Relaxed structures from a DFT study of BN(C(CH3)(NCH(CH3)2))(CH(CH3)2) adsorbed on Cu(111)

They can include metastable forms and reference structures, such as a clean host or a free molecule. Learned potentials proposed many of the starting structures, and made any amorphous part.

A slab (BC8Cu100H17N2), relaxed in rev-vdW-DF2 with the first 50 atoms held:
128
Lattice="12.7551 0 0 -6.3776 11.0463 0 0 0 25" pbc="T T F"
Cu 1.275 0.736 6
Cu 3.826 0.736 6
Cu 6.378 0.736 6
Cu 8.929 0.736 6
Cu 11.48 0.736 6
Cu 0 2.946 6
Cu 2.551 2.946 6
Cu 5.102 2.946 6
Cu 7.653 2.946 6
Cu 10.204 2.946 6
Cu -1.276 5.155 6
Cu 1.275 5.155 6
Cu 3.826 5.155 6
Cu 6.378 5.155 6
Cu 8.929 5.155 6
Cu -2.551 7.364 6
Cu 0 7.364 6
Cu 2.551 7.364 6
Cu 5.102 7.364 6
Cu 7.653 7.364 6
Cu -3.827 9.573 6
Cu -1.276 9.573 6
Cu 1.275 9.573 6
Cu 3.826 9.573 6
Cu 6.378 9.573 6
Cu 0 0 8.083
Cu 2.551 0 8.083
Cu 5.102 0 8.083
Cu 7.653 0 8.083
Cu 10.204 0 8.083
Cu -1.276 2.209 8.083
Cu 1.276 2.209 8.083
Cu 3.826 2.209 8.083
Cu 6.378 2.209 8.083
Cu 8.929 2.209 8.083
Cu -2.551 4.418 8.083
Cu 0 4.418 8.083
Cu 2.551 4.418 8.083
Cu 5.102 4.418 8.083
Cu 7.653 4.418 8.083
Cu -3.827 6.628 8.083
Cu -1.276 6.628 8.083
Cu 1.275 6.628 8.083
Cu 3.826 6.628 8.083
Cu 6.378 6.628 8.083
Cu -5.102 8.837 8.083
Cu -2.551 8.837 8.083
Cu 0 8.837 8.083
Cu 2.551 8.837 8.083
Cu 5.102 8.837 8.083
Cu -0.013 1.481 10.145
Cu 5.104 1.481 10.145
Cu -0.021 5.898 10.126
Cu 2.545 5.889 10.105
Cu 5.115 5.902 10.12
Cu 7.654 5.903 10.148
Cu -3.832 8.113 10.147
Cu -1.287 8.113 10.147
Cu 6.377 8.113 10.144
Cu -5.108 10.322 10.139
Cu -2.56 10.323 10.142
Cu 5.091 10.306 10.149
Cu 2.543 1.513 10.185
Cu 7.651 1.474 10.154
Cu 10.196 1.475 10.152
Cu -1.283 3.69 10.151
Cu 1.29 3.672 10.198
Cu 3.799 3.671 10.192
Cu 6.372 3.688 10.151
Cu 8.922 3.688 10.154
Cu -2.565 5.903 10.152
Cu 1.281 8.081 10.175
Cu 3.809 8.084 10.175
Cu -0.001 10.308 10.152
Cu 2.547 10.305 10.153
Cu 6.375 0.737 12.218
Cu 8.918 0.728 12.218
Cu 11.461 0.733 12.215
Cu 1.253 0.757 12.168
Cu 3.825 0.767 12.17
Cu -0.041 2.947 12.212
Cu 7.65 2.944 12.223
Cu 10.182 2.943 12.219
Cu 5.114 2.95 12.221
Cu -1.33 5.166 12.214
Cu 1.149 5.195 12.182
Cu 3.93 5.198 12.156
Cu 6.408 5.166 12.211
Cu 8.916 5.164 12.223
Cu -2.576 7.386 12.223
Cu -0.053 7.391 12.209
Cu 5.127 7.392 12.208
Cu 7.652 7.386 12.217
Cu -3.84 9.596 12.203
Cu -1.294 9.594 12.216
Cu 1.271 9.559 12.211
Cu 3.809 9.558 12.215
Cu 6.369 9.592 12.214
Cu 2.541 7.276 12.323
Cu 2.538 3.108 12.657
B 2.558 5.204 13.571
H 2.256 0.799 14.136
H 2.171 7.863 14.619
N 2.496 2.756 14.669
H 4.589 6.983 14.933
N 2.599 5.038 15.003
H 4.521 1.025 15.08
C 2.373 1.343 15.102
H 0.224 1.483 15.363
C 2.574 3.749 15.516
H 0.839 7.053 15.479
C 1.886 7.376 15.567
C 3.654 0.761 15.706
H -2.801 10.709 15.719
C 1.088 1.029 15.872
C 2.807 6.21 15.91
C 4.28 6.617 15.926
H -5.442 10.985 15.877
H 4.932 5.77 16.188
H 1.959 8.137 16.359
H 3.856 1.097 16.733
H 4.442 7.425 16.655
H 1.098 1.371 16.916
H 2.523 5.877 16.915
C 2.641 3.593 17.012
H 2.686 2.544 17.297
H 3.535 4.091 17.416
H 1.758 4.04 17.494

A slab (BC8Cu100H17N2), relaxed in rev-vdW-DF2 with the first 50 atoms held:
128
Lattice="12.7551 0 0 -6.3776 11.0463 0 0 0 25" pbc="T T F"
Cu 1.275 0.736 6
Cu 3.826 0.736 6
Cu 6.378 0.736 6
Cu 8.929 0.736 6
Cu 11.48 0.736 6
Cu 0 2.946 6
Cu 2.551 2.946 6
Cu 5.102 2.946 6
Cu 7.653 2.946 6
Cu 10.204 2.946 6
Cu -1.276 5.155 6
Cu 1.275 5.155 6
Cu 3.826 5.155 6
Cu 6.378 5.155 6
Cu 8.929 5.155 6
Cu -2.551 7.364 6
Cu 0 7.364 6
Cu 2.551 7.364 6
Cu 5.102 7.364 6
Cu 7.653 7.364 6
Cu -3.827 9.573 6
Cu -1.276 9.573 6
Cu 1.275 9.573 6
Cu 3.826 9.573 6
Cu 6.378 9.573 6
Cu 0 0 8.083
Cu 2.551 0 8.083
Cu 5.102 0 8.083
Cu 7.653 0 8.083
Cu 10.204 0 8.083
Cu -1.276 2.209 8.083
Cu 1.276 2.209 8.083
Cu 3.826 2.209 8.083
Cu 6.378 2.209 8.083
Cu 8.929 2.209 8.083
Cu -2.551 4.418 8.083
Cu 0 4.418 8.083
Cu 2.551 4.418 8.083
Cu 5.102 4.418 8.083
Cu 7.653 4.418 8.083
Cu -3.827 6.628 8.083
Cu -1.276 6.628 8.083
Cu 1.275 6.628 8.083
Cu 3.826 6.628 8.083
Cu 6.378 6.628 8.083
Cu -5.102 8.837 8.083
Cu -2.551 8.837 8.083
Cu 0 8.837 8.083
Cu 2.551 8.837 8.083
Cu 5.102 8.837 8.083
Cu -0.006 1.469 10.14
Cu 2.548 1.487 10.149
Cu 7.646 1.47 10.145
Cu 10.199 1.466 10.141
Cu -1.281 3.683 10.149
Cu 1.266 3.682 10.146
Cu 6.373 3.681 10.149
Cu 2.541 5.888 10.131
Cu 5.097 5.886 10.128
Cu -3.826 8.114 10.147
Cu 1.253 8.108 10.129
Cu 6.389 8.107 10.128
Cu -5.108 10.321 10.147
Cu 5.091 1.489 10.153
Cu 3.819 3.717 10.181
Cu 8.922 3.682 10.151
Cu -2.558 5.896 10.154
Cu -0.012 5.899 10.15
Cu 7.651 5.896 10.151
Cu -1.291 8.115 10.151
Cu 3.818 8.119 10.169
Cu -2.557 10.328 10.153
Cu -0.007 10.32 10.151
Cu 2.569 10.281 10.207
Cu 5.069 10.282 10.201
Cu 8.915 0.737 12.173
Cu 11.474 0.732 12.172
Cu 1.268 0.756 12.211
Cu 3.812 0.765 12.221
Cu 6.358 0.756 12.217
Cu -0.016 2.942 12.212
Cu 7.644 2.945 12.219
Cu 10.195 2.946 12.205
Cu 2.542 2.979 12.211
Cu 5.082 2.982 12.22
Cu -1.299 5.149 12.22
Cu 1.229 5.142 12.2
Cu 6.393 5.142 12.209
Cu 8.926 5.151 12.224
Cu -2.565 7.372 12.221
Cu -0.064 7.371 12.216
Cu 2.404 7.351 12.172
Cu 5.217 7.354 12.162
Cu 7.69 7.372 12.212
Cu -3.83 9.596 12.218
Cu -1.302 9.595 12.225
Cu 1.225 9.582 12.218
Cu 6.394 9.583 12.211
Cu 3.817 5.281 12.321
Cu 3.804 9.419 12.647
B 3.813 7.271 13.555
H 9.937 0.654 14.14
H 3.534 4.605 14.607
N 3.77 9.738 14.662
H 5.919 5.568 14.937
N 3.87 7.449 14.986
C 10.022 0.101 15.104
H 12.171 0.404 15.144
H 1.487 11.022 15.298
C 3.224 5.088 15.549
H 2.167 5.377 15.45
C 3.835 8.738 15.502
C 11.29 0.672 15.747
C 8.717 0.417 15.839
H 11.218 1.77 15.763
H 8.572 1.509 15.853
C 5.589 5.923 15.926
C 4.104 6.284 15.896
H 6.211 6.791 16.194
H 3.313 4.333 16.345
H 5.77 5.122 16.658
H 11.46 0.331 16.778
H 8.691 0.061 16.878
H 3.8 6.607 16.898
C 3.869 8.887 17
H 3.88 9.935 17.292
H 4.768 8.411 17.42
H 2.989 8.414 17.461

A slab (BC8Cu100H17N2), relaxed in rev-vdW-DF2 with the first 50 atoms held:
128
Lattice="12.7551 0 0 -6.3776 11.0463 0 0 0 25" pbc="T T F"
Cu 1.275 0.736 6
Cu 3.826 0.736 6
Cu 6.378 0.736 6
Cu 8.929 0.736 6
Cu 11.48 0.736 6
Cu 0 2.946 6
Cu 2.551 2.946 6
Cu 5.102 2.946 6
Cu 7.653 2.946 6
Cu 10.204 2.946 6
Cu -1.276 5.155 6
Cu 1.275 5.155 6
Cu 3.826 5.155 6
Cu 6.378 5.155 6
Cu 8.929 5.155 6
Cu -2.551 7.364 6
Cu 0 7.364 6
Cu 2.551 7.364 6
Cu 5.102 7.364 6
Cu 7.653 7.364 6
Cu -3.827 9.573 6
Cu -1.276 9.573 6
Cu 1.275 9.573 6
Cu 3.826 9.573 6
Cu 6.378 9.573 6
Cu 0 0 8.083
Cu 2.551 0 8.083
Cu 5.102 0 8.083
Cu 7.653 0 8.083
Cu 10.204 0 8.083
Cu -1.276 2.209 8.083
Cu 1.276 2.209 8.083
Cu 3.826 2.209 8.083
Cu 6.378 2.209 8.083
Cu 8.929 2.209 8.083
Cu -2.551 4.418 8.083
Cu 0 4.418 8.083
Cu 2.551 4.418 8.083
Cu 5.102 4.418 8.083
Cu 7.653 4.418 8.083
Cu -3.827 6.628 8.083
Cu -1.276 6.628 8.083
Cu 1.275 6.628 8.083
Cu 3.826 6.628 8.083
Cu 6.378 6.628 8.083
Cu -5.102 8.837 8.083
Cu -2.551 8.837 8.083
Cu 0 8.837 8.083
Cu 2.551 8.837 8.083
Cu 5.102 8.837 8.083
Cu -0.003 1.479 10.149
Cu 2.558 1.485 10.149
Cu 7.654 1.464 10.129
Cu -1.28 3.687 10.148
Cu 8.925 3.686 10.131
Cu 5.085 5.904 10.131
Cu 7.646 5.898 10.129
Cu -3.831 8.107 10.143
Cu -1.289 8.096 10.145
Cu 6.364 8.106 10.148
Cu -5.105 10.315 10.146
Cu -2.551 10.323 10.144
Cu -0.01 10.313 10.147
Cu 2.541 10.305 10.148
Cu 5.11 1.512 10.195
Cu 10.199 1.473 10.151
Cu 1.282 3.687 10.152
Cu 3.863 3.681 10.209
Cu 6.355 3.678 10.16
Cu -2.585 5.88 10.176
Cu -0.018 5.893 10.15
Cu 2.542 5.892 10.153
Cu 1.259 8.098 10.153
Cu 3.808 8.108 10.15
Cu 5.095 10.314 10.153
Cu 1.273 0.746 12.195
Cu 6.377 0.727 12.21
Cu 8.933 0.714 12.212
Cu 11.479 0.743 12.222
Cu 3.841 0.767 12.188
Cu 7.677 2.867 12.166
Cu 10.21 2.941 12.209
Cu -0.006 2.956 12.208
Cu 2.576 2.961 12.198
Cu -1.316 5.157 12.215
Cu 1.251 5.165 12.211
Cu 3.802 5.186 12.224
Cu 6.307 5.249 12.176
Cu -2.581 7.357 12.209
Cu -0.029 7.364 12.219
Cu 2.523 7.377 12.224
Cu 5.069 7.406 12.213
Cu 7.636 7.398 12.193
Cu -3.833 9.588 12.201
Cu -1.293 9.57 12.199
Cu 1.257 9.569 12.217
Cu 3.814 9.583 12.22
Cu 6.371 9.594 12.216
Cu 8.824 5.113 12.312
Cu 5.219 3.036 12.851
B 7.241 4.205 13.575
H 2.482 2.46 14.295
H 4.012 0.379 14.418
H 8.549 6.584 14.607
H 9.98 4.425 14.802
N 5.205 2.864 14.923
N 7.198 4.082 15.008
C 2.773 2.722 15.332
H 2.757 3.817 15.425
C 4.212 0.641 15.474
C 6.251 3.262 15.604
C 8.095 6.349 15.582
H 7.06 6.722 15.575
H 5.205 0.235 15.722
C 4.145 2.152 15.675
C 9.56 4.288 15.811
C 8.144 4.852 15.884
H 2.007 2.291 15.995
H 9.583 3.211 16.036
H 3.453 0.134 16.088
H 8.662 6.89 16.355
H -2.542 4.813 16.524
H 4.283 2.36 16.748
H 7.768 4.738 16.908
C 6.53 2.803 17.021
H 6.142 1.791 17.173
H 7.609 2.768 17.209
H 6.073 3.458 17.78

A slab (BC8Cu100H17N2), relaxed in rev-vdW-DF2 with the first 50 atoms held:
128
Lattice="12.7551 0 0 -6.3776 11.0463 0 0 0 25" pbc="T T F"
Cu 1.275 0.736 6
Cu 3.826 0.736 6
Cu 6.378 0.736 6
Cu 8.929 0.736 6
Cu 11.48 0.736 6
Cu 0 2.946 6
Cu 2.551 2.946 6
Cu 5.102 2.946 6
Cu 7.653 2.946 6
Cu 10.204 2.946 6
Cu -1.276 5.155 6
Cu 1.275 5.155 6
Cu 3.826 5.155 6
Cu 6.378 5.155 6
Cu 8.929 5.155 6
Cu -2.551 7.364 6
Cu 0 7.364 6
Cu 2.551 7.364 6
Cu 5.102 7.364 6
Cu 7.653 7.364 6
Cu -3.827 9.573 6
Cu -1.276 9.573 6
Cu 1.275 9.573 6
Cu 3.826 9.573 6
Cu 6.378 9.573 6
Cu 0 0 8.083
Cu 2.551 0 8.083
Cu 5.102 0 8.083
Cu 7.653 0 8.083
Cu 10.204 0 8.083
Cu -1.276 2.209 8.083
Cu 1.276 2.209 8.083
Cu 3.826 2.209 8.083
Cu 6.378 2.209 8.083
Cu 8.929 2.209 8.083
Cu -2.551 4.418 8.083
Cu 0 4.418 8.083
Cu 2.551 4.418 8.083
Cu 5.102 4.418 8.083
Cu 7.653 4.418 8.083
Cu -3.827 6.628 8.083
Cu -1.276 6.628 8.083
Cu 1.275 6.628 8.083
Cu 3.826 6.628 8.083
Cu 6.378 6.628 8.083
Cu -5.102 8.837 8.083
Cu -2.551 8.837 8.083
Cu 0 8.837 8.083
Cu 2.551 8.837 8.083
Cu 5.102 8.837 8.083
Cu 7.642 1.465 10.124
Cu 10.2 1.464 10.124
Cu -1.257 3.693 10.12
Cu 1.278 3.697 10.148
Cu 6.347 3.695 10.119
Cu -0.004 5.906 10.147
Cu -3.832 8.092 10.143
Cu -1.282 8.097 10.142
Cu 6.372 8.097 10.148
Cu -0.003 1.477 10.153
Cu 2.545 1.477 10.155
Cu 5.093 1.48 10.154
Cu 3.809 3.698 10.15
Cu 8.92 3.699 10.164
Cu -2.584 5.863 10.204
Cu 2.545 5.912 10.153
Cu 5.094 5.905 10.152
Cu 7.671 5.862 10.21
Cu 1.272 8.119 10.153
Cu 3.817 8.119 10.155
Cu -5.108 10.309 10.152
Cu -2.556 10.31 10.15
Cu -0.009 10.309 10.151
Cu 2.544 10.341 10.181
Cu 5.098 10.308 10.152
Cu 7.484 2.932 12.142
Cu 10.341 2.934 12.139
Cu 1.274 0.731 12.226
Cu 3.804 0.729 12.221
Cu 6.333 0.722 12.213
Cu 11.497 0.724 12.216
Cu 0.045 2.954 12.214
Cu 2.538 2.954 12.222
Cu 5.031 2.953 12.216
Cu -1.254 5.168 12.21
Cu 1.274 5.18 12.217
Cu 3.8 5.179 12.225
Cu 6.326 5.166 12.218
Cu -2.558 7.358 12.178
Cu -0.006 7.388 12.212
Cu 2.538 7.397 12.223
Cu 5.083 7.386 12.22
Cu 7.642 7.363 12.183
Cu -3.836 9.571 12.209
Cu -1.292 9.569 12.214
Cu 1.27 9.615 12.226
Cu 3.805 9.615 12.229
Cu 6.369 9.572 12.223
Cu 8.916 0.863 12.313
Cu 8.91 4.998 12.649
B 8.909 2.882 13.49
H -4.127 7.231 14.198
N 8.863 5.263 14.681
H 9.045 0.956 14.799
N 8.95 2.984 14.924
C 8.736 6.663 15.148
H -1.871 6.976 15.129
H 11.275 1.717 15.44
H 6.589 6.508 15.436
C 8.888 4.238 15.497
C 9.117 1.681 15.634
C -2.733 7.211 15.773
H -2.807 8.307 15.847
C 7.457 6.97 15.931
H 7.298 8.059 15.931
H 7.001 1.538 16.103
C 10.52 1.504 16.212
H 10.648 0.46 16.535
C 7.969 1.328 16.58
H 8.012 0.25 16.794
H -2.529 6.819 16.779
C 8.799 4.338 16.995
H 7.486 6.637 16.977
H 10.72 2.149 17.08
H 7.758 4.181 17.317
H 9.12 5.319 17.347
H 8.015 1.858 17.54
H 9.418 3.579 17.481
